Relaxed point defects in Cu2ZnSiTe4 (Pmn21)

Each is one defect in a periodic cell, named by the atoms that it adds and removes. Nearby atoms may have rearranged, and its site needn't be the most stable one. Unless it was free, the lattice is the bulk crystal's, which may come from another functional.

One interstitial H atom (Cu12HSi6Te24Zn6, charge +1), relaxed in r2SCAN:
49
Lattice="0 7.285 -6.9477 8.4009 0 -6.9477 -8.4009 -7.285 -6.9477" pbc="T T T"
Te 0.005 -1.201 -18.188
Si -0.108 1.154 -17.319
Te -0.042 -5.958 -14.849
Te -2.15 -2.472 -14.77
Te 2.141 -2.364 -14.774
Te 0.013 1.36 -14.785
Te 6.253 4.816 -14.761
Te -4.111 1.156 -14.743
Te 4.226 1.187 -14.699
Cu -2.128 -4.879 -13.866
Si -4.203 -1.228 -13.903
Zn -0.054 -1.09 -13.86
Cu 2.142 2.434 -13.886
Cu -2.089 2.423 -13.83
H 1.909 -5.004 -12.743
Te -2.057 -4.801 -11.31
Te -4.208 -1.396 -11.346
Te 4.216 -1.363 -11.331
Te -2.023 2.483 -11.286
Te 2.05 2.455 -11.316
Te 6.342 2.47 -11.304
Te 4.206 5.92 -11.34
Te -0.014 -1.176 -11.218
Te 2.059 -4.831 -10.986
Zn -4.204 -6.182 -10.471
Cu -6.326 -2.416 -10.387
Cu -2.088 -2.391 -10.362
Cu 2.081 -2.322 -10.365
Zn -4.029 1.017 -10.387
Zn 4.204 1.11 -10.432
Si 0.019 1.22 -10.411
Cu 2.089 4.874 -10.4
Cu 6.319 4.887 -10.381
Te 0.02 1.363 -7.865
Te -2.146 -2.469 -7.81
Te 2.163 -2.429 -7.811
Te 4.198 1.187 -7.771
Te 2.153 4.83 -7.835
Cu -6.235 -4.851 -7.472
Zn -0.006 6.163 -6.958
Si -4.172 -1.2 -6.931
Si 4.22 -1.195 -6.944
Zn -0.007 -1.089 -6.945
Cu -2.095 2.408 -6.906
Cu 2.128 2.425 -6.921
Te 2.03 2.455 -4.357
Te 0.009 -1.196 -4.294
Si -0.021 1.199 -3.511
Cu -2.069 -2.382 -3.416

One interstitial H atom (Cu12HSi6Te24Zn6, charge -1), loosely relaxed in r2SCAN:
49
Lattice="0 7.285 -6.9477 8.4009 0 -6.9477 -8.4009 -7.285 -6.9477" pbc="T T T"
Te -0.032 -1.312 -18.281
Si 0.647 0.855 -17.135
H 1.859 0.159 -16.55
Te -0.045 -5.903 -14.872
Te 2.115 -2.406 -14.871
Te -2.171 -2.465 -14.78
Te -4.261 1.176 -14.793
Te 4.17 1.229 -14.778
Te -0.084 1.417 -14.757
Te 6.229 4.829 -14.825
Si -4.214 -1.191 -13.927
Zn -0.024 -1.055 -13.904
Cu -2.24 2.438 -13.893
Cu 2.074 2.414 -13.877
Cu -2.161 -4.872 -13.792
Te 2.12 -4.752 -11.405
Te -4.204 -1.343 -11.376
Te 4.188 -1.338 -11.411
Te 6.368 2.448 -11.353
Te 4.197 5.914 -11.379
Te -1.854 -4.942 -11.275
Te -2.014 2.484 -11.335
Te 2.076 2.461 -11.315
Te -0.035 -1.203 -11.244
Zn -4.015 -6.147 -10.527
Cu -6.326 -2.496 -10.528
Cu -2.122 -2.525 -10.469
Zn 4.234 1.104 -10.461
Zn -4.184 1.161 -10.52
Si 0.021 1.205 -10.476
Cu 2.078 -2.362 -10.431
Cu 6.283 4.85 -10.39
Cu 2.079 4.893 -10.425
Te -2.203 -2.453 -7.885
Te 2.139 -2.452 -7.864
Te -0.005 1.355 -7.92
Te 2.143 4.841 -7.864
Te 4.198 1.18 -7.806
Cu -6.324 -4.823 -7.017
Si -4.235 -1.169 -7.028
Si 4.186 -1.205 -6.979
Zn -0.035 -1.107 -7.006
Cu -2.131 2.41 -6.969
Cu 2.108 2.416 -6.979
Zn -0.023 6.207 -7.007
Te 2.11 2.367 -4.415
Te -0.004 -1.195 -4.336
Cu -2.103 -2.376 -3.489
Si 0.032 1.206 -3.525
